Relaxed structures from a DFT study of SiH3SiHSiH3 adsorbed on Ni-terminated δ-Ni2Si(100) (axes b < a < c)

They can include metastable forms and reference structures, such as a clean host or a free molecule. Learned potentials proposed many of the starting structures, and made any amorphous part.

A slab (H7Ni48Si27), relaxed in rev-vdW-DF2 with the first 32 atoms held:
82
Lattice="10.2355 0 0 -0.551 10.2207 0 0 0 25" pbc="T T F"
Ni 0.311 1.679 6
Ni 7.85 4.234 6
Ni 5.154 6.789 6
Ni 2.457 9.344 6
Ni 4.737 0.949 6.646
Ni 2.041 3.504 6.646
Ni 9.58 6.059 6.646
Ni 6.883 8.614 6.646
Si 9.008 0.055 6.872
Si 6.311 2.61 6.872
Si 3.615 5.165 6.872
Si 0.918 7.72 6.872
Si 2.542 1.332 7.232
Si -0.155 3.887 7.232
Si 7.384 6.443 7.232
Si 4.687 8.998 7.232
Ni 8.507 2.226 7.459
Ni 5.81 4.782 7.459
Ni 3.114 7.337 7.459
Ni 0.417 9.892 7.459
Ni 6.777 0.401 8.104
Ni 4.081 2.956 8.104
Ni 1.384 5.511 8.104
Ni 8.923 8.067 8.104
Ni 0.762 2.154 8.508
Ni 8.3 4.709 8.508
Ni 5.604 7.264 8.508
Ni 2.907 9.819 8.508
Ni 9.268 0.329 9.154
Ni 6.571 2.884 9.154
Ni 3.874 5.439 9.154
Ni 1.178 7.994 9.154
Si 4.983 1.234 9.346
Si 9.851 6.321 9.326
Si 7.133 8.88 9.277
Si 2.304 3.772 9.366
Si 8.747 2.491 9.734
Si 6.041 5.019 9.795
Si 3.35 7.585 9.796
Si 0.653 10.137 9.763
Ni 0.089 4.134 9.939
Ni 7.628 6.686 9.899
Ni 4.925 9.264 9.917
Ni 2.769 1.573 9.965
Ni 4.481 3.416 10.541
Ni 1.829 5.938 10.531
Ni 7.184 0.957 10.602
Ni 9.391 8.473 10.565
Ni 0.278 1.691 11.028
Ni 7.892 4.182 11.075
Ni 5.208 6.835 11.059
Ni 2.425 9.367 11.082
Ni 6.876 8.597 11.488
Ni 4.711 0.902 11.578
Ni 1.995 3.447 11.601
Ni 9.545 6.04 11.55
Si 8.948 0.03 11.851
Si 6.243 2.538 12.224
Ni 5.784 4.757 12.229
Si 7.375 6.429 12.218
Ni 3.106 7.29 12.233
Si 0.865 7.647 12.201
Si 4.685 8.975 12.242
Si 2.498 1.284 12.311
Si -0.188 3.873 12.262
Si 3.538 5.067 12.296
Ni 0.335 9.868 12.373
Ni 8.505 2.21 12.59
Ni 4.045 2.893 12.888
Ni 1.337 5.478 12.874
Ni 6.782 0.353 12.976
Ni 8.875 8.039 12.994
H 9.051 2.515 14.013
Si 9.51 9.661 14.427
H 6.822 0.071 14.516
Si 8.288 1.006 14.581
H 6.572 7.283 15.051
Si 8.063 7.448 15.055
H 8.705 6.186 15.539
H 0.203 9.544 15.603
H 7.956 1.63 15.901
H 8.262 8.431 16.2

A slab (H7Ni48Si27), relaxed in rev-vdW-DF2 with the first 32 atoms held:
82
Lattice="10.2355 0 0 -0.551 10.2207 0 0 0 25" pbc="T T F"
Ni 0.311 1.679 6
Ni 7.85 4.234 6
Ni 5.154 6.789 6
Ni 2.457 9.344 6
Ni 4.737 0.949 6.646
Ni 2.041 3.504 6.646
Ni 9.58 6.059 6.646
Ni 6.883 8.614 6.646
Si 9.008 0.055 6.872
Si 6.311 2.61 6.872
Si 3.615 5.165 6.872
Si 0.918 7.72 6.872
Si 2.542 1.332 7.232
Si -0.155 3.887 7.232
Si 7.384 6.443 7.232
Si 4.687 8.998 7.232
Ni 8.507 2.226 7.459
Ni 5.81 4.782 7.459
Ni 3.114 7.337 7.459
Ni 0.417 9.892 7.459
Ni 6.777 0.401 8.104
Ni 4.081 2.956 8.104
Ni 1.384 5.511 8.104
Ni 8.923 8.067 8.104
Ni 0.762 2.154 8.508
Ni 8.3 4.709 8.508
Ni 5.604 7.264 8.508
Ni 2.907 9.819 8.508
Ni 9.268 0.329 9.154
Ni 6.571 2.884 9.154
Ni 3.874 5.439 9.154
Ni 1.178 7.994 9.154
Si 4.99 1.221 9.247
Si 2.299 3.791 9.344
Si 9.841 6.339 9.335
Si 7.158 8.88 9.328
Si 3.358 7.595 9.702
Si 8.747 2.469 9.791
Si 6.03 5.029 9.8
Si 0.642 10.133 9.796
Ni 2.765 1.588 9.898
Ni 0.103 4.158 9.926
Ni 7.615 6.683 9.934
Ni 4.94 9.246 9.857
Ni 9.32 8.519 10.532
Ni 7.229 0.809 10.588
Ni 4.473 3.39 10.56
Ni 1.894 6.053 10.683
Ni 0.362 1.746 11.059
Ni 7.895 4.27 11.063
Ni 5.026 6.781 11.105
Ni 2.466 9.253 11.071
Ni 4.692 0.893 11.424
Ni 2.067 3.509 11.588
Ni 9.581 6.037 11.56
Ni 6.863 8.594 11.564
Si 6.284 2.557 11.95
Si 4.687 8.912 12.086
Si 2.514 1.29 12.21
Si -0.14 3.88 12.243
Si 0.87 7.672 12.189
Ni 0.359 9.876 12.228
Ni 8.498 2.188 12.264
Ni 5.779 4.737 12.268
Si 3.556 5.139 12.253
Si 7.349 6.417 12.258
Si 8.345 10.185 12.319
Ni 3.088 7.43 12.859
Ni 8.896 8.007 12.882
Ni 6.578 0.41 13.026
Ni 4.145 2.771 12.963
Ni 1.359 5.506 13.049
H 6.584 1.119 14.43
Si 4.845 1.177 14.448
H 4.469 3.019 14.417
Si 4.008 9.016 14.356
H 1.204 5.315 14.623
Si 2.272 6.606 14.836
H 4.974 8.481 15.386
H 3.283 5.964 15.732
H 1.419 7.496 15.686
H 4.917 1.404 15.934

A slab (H7Ni48Si27), relaxed in rev-vdW-DF2 with the first 32 atoms held:
82
Lattice="10.2355 0 0 -0.551 10.2207 0 0 0 25" pbc="T T F"
Ni 0.311 1.679 6
Ni 7.85 4.234 6
Ni 5.154 6.789 6
Ni 2.457 9.344 6
Ni 4.737 0.949 6.646
Ni 2.041 3.504 6.646
Ni 9.58 6.059 6.646
Ni 6.883 8.614 6.646
Si 9.008 0.055 6.872
Si 6.311 2.61 6.872
Si 3.615 5.165 6.872
Si 0.918 7.72 6.872
Si 2.542 1.332 7.232
Si -0.155 3.887 7.232
Si 7.384 6.443 7.232
Si 4.687 8.998 7.232
Ni 8.507 2.226 7.459
Ni 5.81 4.782 7.459
Ni 3.114 7.337 7.459
Ni 0.417 9.892 7.459
Ni 6.777 0.401 8.104
Ni 4.081 2.956 8.104
Ni 1.384 5.511 8.104
Ni 8.923 8.067 8.104
Ni 0.762 2.154 8.508
Ni 8.3 4.709 8.508
Ni 5.604 7.264 8.508
Ni 2.907 9.819 8.508
Ni 9.268 0.329 9.154
Ni 6.571 2.884 9.154
Ni 3.874 5.439 9.154
Ni 1.178 7.994 9.154
Si 5.006 1.212 9.33
Si 2.293 3.769 9.287
Si 9.829 6.343 9.345
Si 7.145 8.884 9.365
Si 3.354 7.603 9.732
Si 8.744 2.476 9.793
Si 6.048 5.03 9.766
Si 0.647 10.129 9.796
Ni 2.783 1.573 9.908
Ni 0.088 4.154 9.919
Ni 4.929 9.247 9.94
Ni 7.614 6.686 9.958
Ni 7.221 0.833 10.53
Ni 9.322 8.526 10.538
Ni 4.546 3.37 10.556
Ni 1.808 6.062 10.609
Ni 5.112 6.806 11.024
Ni 0.362 1.725 11.054
Ni 7.832 4.263 11.073
Ni 2.494 9.293 11.07
Ni 2.032 3.479 11.504
Ni 4.694 0.925 11.557
Ni 9.561 6.018 11.575
Ni 6.834 8.559 11.599
Si 3.561 5.127 11.897
Si 2.529 1.314 12.241
Ni 8.498 2.186 12.231
Si 6.256 2.538 12.194
Si -0.157 3.869 12.245
Si 0.852 7.65 12.221
Ni 0.386 9.868 12.225
Si 7.356 6.403 12.299
Si 4.652 8.985 12.264
Si 8.375 10.181 12.291
Ni 5.753 4.766 12.353
Ni 3.109 7.326 12.592
Ni 6.726 0.371 12.874
Ni 8.891 8.011 12.889
Ni 4.049 2.925 12.961
Ni 1.386 5.464 12.982
H 3.666 7.619 14.014
Si 4.716 4.586 14.421
H 1.446 5.159 14.518
H 3.975 3.1 14.578
Si 2.903 6.107 14.573
H 7.443 3.523 15.623
H 2.588 6.72 15.902
Si 6.442 4.562 16.014
H 7.089 5.909 15.991
H 5.945 4.286 17.398

A slab (H7Ni48Si27), relaxed in rev-vdW-DF2 with the first 32 atoms held:
82
Lattice="10.2355 0 0 -0.551 10.2207 0 0 0 25" pbc="T T F"
Ni 0.311 1.679 6
Ni 7.85 4.234 6
Ni 5.154 6.789 6
Ni 2.457 9.344 6
Ni 4.737 0.949 6.646
Ni 2.041 3.504 6.646
Ni 9.58 6.059 6.646
Ni 6.883 8.614 6.646
Si 9.008 0.055 6.872
Si 6.311 2.61 6.872
Si 3.615 5.165 6.872
Si 0.918 7.72 6.872
Si 2.542 1.332 7.232
Si -0.155 3.887 7.232
Si 7.384 6.443 7.232
Si 4.687 8.998 7.232
Ni 8.507 2.226 7.459
Ni 5.81 4.782 7.459
Ni 3.114 7.337 7.459
Ni 0.417 9.892 7.459
Ni 6.777 0.401 8.104
Ni 4.081 2.956 8.104
Ni 1.384 5.511 8.104
Ni 8.923 8.067 8.104
Ni 0.762 2.154 8.508
Ni 8.3 4.709 8.508
Ni 5.604 7.264 8.508
Ni 2.907 9.819 8.508
Ni 9.268 0.329 9.154
Ni 6.571 2.884 9.154
Ni 3.874 5.439 9.154
Ni 1.178 7.994 9.154
Si 2.309 3.77 9.349
Si 9.84 6.326 9.293
Si 7.132 8.903 9.314
Si 4.992 1.228 9.36
Si 3.364 7.587 9.745
Si 8.746 2.474 9.794
Si 6.037 5.02 9.788
Si 0.643 10.135 9.771
Ni 2.767 1.575 9.949
Ni 0.094 4.143 9.927
Ni 7.622 6.704 9.867
Ni 4.92 9.256 9.925
Ni 7.183 0.871 10.53
Ni 4.515 3.38 10.537
Ni 1.898 5.959 10.606
Ni 9.306 8.554 10.602
Ni 2.456 9.312 11.024
Ni 0.336 1.636 11.088
Ni 7.897 4.286 11.052
Ni 5.139 6.828 11.051
Ni 9.556 6.065 11.518
Ni 6.868 8.592 11.536
Ni 4.675 0.895 11.592
Ni 1.984 3.477 11.582
Si 0.893 7.665 11.926
Si 7.354 6.421 12.144
Si 8.941 0.01 12.221
Ni 8.46 2.224 12.238
Ni 5.78 4.746 12.224
Si 3.541 5.072 12.213
Si 4.679 8.969 12.244
Si 2.491 1.288 12.28
Si 6.213 2.523 12.287
Si -0.179 3.894 12.253
Ni 0.389 9.807 12.409
Ni 3.132 7.313 12.528
Ni 6.742 0.355 12.873
Ni 4.015 2.905 12.889
Ni 1.341 5.531 12.993
Ni 8.857 8.025 13.052
H 3.503 7.901 13.913
H 7.878 7.463 14.208
H 1.07 5.62 14.54
Si 2.028 7.067 14.556
Si 0.502 8.866 14.553
H 0.864 10.054 15.408
Si 8.797 7.958 15.457
H 2.737 6.734 15.833
H 8.914 6.656 16.177
H 7.86 8.875 16.17

A slab (H7Ni48Si27), relaxed in rev-vdW-DF2 with the first 32 atoms held:
82
Lattice="10.2355 0 0 -0.551 10.2207 0 0 0 25" pbc="T T F"
Ni 0.311 1.679 6
Ni 7.85 4.234 6
Ni 5.154 6.789 6
Ni 2.457 9.344 6
Ni 4.737 0.949 6.646
Ni 2.041 3.504 6.646
Ni 9.58 6.059 6.646
Ni 6.883 8.614 6.646
Si 9.008 0.055 6.872
Si 6.311 2.61 6.872
Si 3.615 5.165 6.872
Si 0.918 7.72 6.872
Si 2.542 1.332 7.232
Si -0.155 3.887 7.232
Si 7.384 6.443 7.232
Si 4.687 8.998 7.232
Ni 8.507 2.226 7.459
Ni 5.81 4.782 7.459
Ni 3.114 7.337 7.459
Ni 0.417 9.892 7.459
Ni 6.777 0.401 8.104
Ni 4.081 2.956 8.104
Ni 1.384 5.511 8.104
Ni 8.923 8.067 8.104
Ni 0.762 2.154 8.508
Ni 8.3 4.709 8.508
Ni 5.604 7.264 8.508
Ni 2.907 9.819 8.508
Ni 9.268 0.329 9.154
Ni 6.571 2.884 9.154
Ni 3.874 5.439 9.154
Ni 1.178 7.994 9.154
Si 2.308 3.777 9.329
Si 9.843 6.331 9.3
Si 7.136 8.901 9.308
Si 4.998 1.224 9.354
Si 3.356 7.594 9.741
Si 0.655 10.141 9.738
Si 8.749 2.467 9.793
Si 6.041 5.026 9.79
Ni 2.774 1.577 9.922
Ni 0.093 4.146 9.918
Ni 7.632 6.71 9.877
Ni 4.919 9.248 9.927
Ni 7.178 0.866 10.529
Ni 4.517 3.374 10.528
Ni 1.888 5.984 10.623
Ni 9.354 8.593 10.647
Ni 7.9 4.273 11.044
Ni 0.341 1.596 11.1
Ni 5.106 6.817 11.073
Ni 2.403 9.295 11.057
Ni 1.985 3.471 11.547
Ni 9.558 6.059 11.526
Ni 6.868 8.573 11.522
Ni 4.673 0.878 11.583
Si 0.86 7.671 12.007
Si 2.502 1.306 12.226
Ni 8.46 2.208 12.234
Si -0.184 3.872 12.236
Ni 5.779 4.724 12.218
Si 3.545 5.077 12.185
Si 7.344 6.39 12.15
Si 4.667 8.952 12.24
Si 8.395 10.218 12.189
Si 6.212 2.503 12.288
Ni 3.108 7.311 12.587
Ni 0.41 9.863 12.62
Ni 6.742 0.331 12.866
Ni 4.01 2.906 12.873
Ni 1.345 5.46 12.994
Ni 8.818 7.999 13.075
H 3.421 7.869 14.012
H 7.702 7.696 14.186
H 0.828 10.111 14.237
H 1.077 5.444 14.535
Si 0.4 8.584 14.546
Si 2.037 6.912 14.586
Si 8.541 8.363 15.431
H 7.783 9.593 15.8
H 2.676 6.612 15.903
H 8.356 7.277 16.435

A slab (H7Ni48Si27), relaxed in rev-vdW-DF2 with the first 32 atoms held:
82
Lattice="10.2355 0 0 -0.551 10.2207 0 0 0 25" pbc="T T F"
Ni 0.311 1.679 6
Ni 7.85 4.234 6
Ni 5.154 6.789 6
Ni 2.457 9.344 6
Ni 4.737 0.949 6.646
Ni 2.041 3.504 6.646
Ni 9.58 6.059 6.646
Ni 6.883 8.614 6.646
Si 9.008 0.055 6.872
Si 6.311 2.61 6.872
Si 3.615 5.165 6.872
Si 0.918 7.72 6.872
Si 2.542 1.332 7.232
Si -0.155 3.887 7.232
Si 7.384 6.443 7.232
Si 4.687 8.998 7.232
Ni 8.507 2.226 7.459
Ni 5.81 4.782 7.459
Ni 3.114 7.337 7.459
Ni 0.417 9.892 7.459
Ni 6.777 0.401 8.104
Ni 4.081 2.956 8.104
Ni 1.384 5.511 8.104
Ni 8.923 8.067 8.104
Ni 0.762 2.154 8.508
Ni 8.3 4.709 8.508
Ni 5.604 7.264 8.508
Ni 2.907 9.819 8.508
Ni 9.268 0.329 9.154
Ni 6.571 2.884 9.154
Ni 3.874 5.439 9.154
Ni 1.178 7.994 9.154
Si 4.992 1.227 9.297
Si 2.297 3.787 9.332
Si 9.841 6.327 9.323
Si 7.149 8.887 9.304
Si 3.365 7.597 9.724
Si 0.664 10.149 9.72
Si 8.752 2.466 9.79
Si 6.028 5.037 9.794
Ni 2.768 1.59 9.923
Ni 0.093 4.141 9.938
Ni 7.624 6.703 9.915
Ni 4.931 9.246 9.906
Ni 7.187 0.826 10.551
Ni 4.471 3.41 10.565
Ni 1.903 6.009 10.589
Ni 9.394 8.581 10.619
Ni 7.871 4.267 11.042
Ni 0.328 1.575 11.107
Ni 5.068 6.804 11.109
Ni 2.393 9.278 11.062
Ni 4.646 0.861 11.49
Ni 9.517 6.02 11.543
Ni 6.905 8.599 11.537
Ni 2.023 3.522 11.57
Si 6.258 2.565 11.978
Si 0.818 7.603 12.053
Si 2.416 1.394 12.21
Ni 8.467 2.197 12.239
Si 7.341 6.431 12.237
Si 4.747 8.898 12.18
Si 8.416 10.212 12.188
Si -0.179 3.853 12.261
Ni 5.773 4.75 12.259
Si 3.536 5.095 12.316
Ni 3.063 7.351 12.622
Ni 0.467 9.829 12.661
Ni 6.651 0.412 12.923
Ni 1.301 5.486 12.908
Ni 4.101 2.802 12.953
Ni 8.898 8.018 13.003
Si 2.532 9.401 13.53
H 2.744 7.746 14.119
Si 4.761 0.927 14.167
H 6.494 0.746 14.425
H 4.487 2.655 14.441
H 8.729 7.976 14.595
Si -0.243 9.075 14.709
H 9.399 10.167 15.539
H 0.673 8.293 15.6
H 4.634 0.788 15.659

A slab (H7Ni48Si27), relaxed in rev-vdW-DF2 with the first 32 atoms held:
82
Lattice="10.2355 0 0 -0.551 10.2207 0 0 0 25" pbc="T T F"
Ni 0.311 1.679 6
Ni 7.85 4.234 6
Ni 5.154 6.789 6
Ni 2.457 9.344 6
Ni 4.737 0.949 6.646
Ni 2.041 3.504 6.646
Ni 9.58 6.059 6.646
Ni 6.883 8.614 6.646
Si 9.008 0.055 6.872
Si 6.311 2.61 6.872
Si 3.615 5.165 6.872
Si 0.918 7.72 6.872
Si 2.542 1.332 7.232
Si -0.155 3.887 7.232
Si 7.384 6.443 7.232
Si 4.687 8.998 7.232
Ni 8.507 2.226 7.459
Ni 5.81 4.782 7.459
Ni 3.114 7.337 7.459
Ni 0.417 9.892 7.459
Ni 6.777 0.401 8.104
Ni 4.081 2.956 8.104
Ni 1.384 5.511 8.104
Ni 8.923 8.067 8.104
Ni 0.762 2.154 8.508
Ni 8.3 4.709 8.508
Ni 5.604 7.264 8.508
Ni 2.907 9.819 8.508
Ni 9.268 0.329 9.154
Ni 6.571 2.884 9.154
Ni 3.874 5.439 9.154
Ni 1.178 7.994 9.154
Si 5.004 1.217 9.336
Si 2.282 3.777 9.292
Si 7.145 8.876 9.345
Si 9.828 6.336 9.525
Si 6.041 5.074 9.704
Si 8.759 2.471 9.763
Si 3.366 7.588 9.768
Si 0.663 10.155 9.762
Ni 2.802 1.615 9.914
Ni 4.945 9.247 9.945
Ni 0.068 4.14 10.022
Ni 7.624 6.695 10.046
Ni 7.242 0.866 10.539
Ni 1.807 5.948 10.539
Ni 4.61 3.462 10.627
Ni 9.326 8.551 10.554
Ni 7.747 4.226 10.926
Ni 0.365 1.715 11.044
Ni 2.532 9.43 11.006
Ni 5.196 6.757 11.082
Ni 2.141 3.521 11.533
Ni 4.72 0.945 11.572
Ni 6.892 8.671 11.6
Si 0.858 7.664 11.832
Ni 9.358 5.797 11.929
Si 3.626 5.164 12.098
Si 2.548 1.346 12.245
Ni 8.511 2.246 12.25
Si 6.241 2.52 12.169
Ni 3.086 7.378 12.196
Ni 0.452 9.872 12.214
Si 8.986 0.04 12.255
Si 4.698 9.011 12.283
Si 0.069 3.7 12.36
Si 7.216 6.597 12.398
Ni 5.845 4.784 12.59
Ni 6.761 0.411 12.92
Ni 1.425 5.545 12.935
Ni 4.075 2.948 13.021
Ni 8.979 8.076 12.956
Si 7.947 4.209 13.268
Si -0.295 6.399 14.134
H 1.342 6.215 14.402
H 9.677 8.018 14.412
H 3.918 2.994 14.622
Si 5.039 4.225 14.659
H 8.191 4.228 14.738
H 4.301 5.32 15.364
H 9.416 5.848 15.411
H 6.007 3.638 15.637
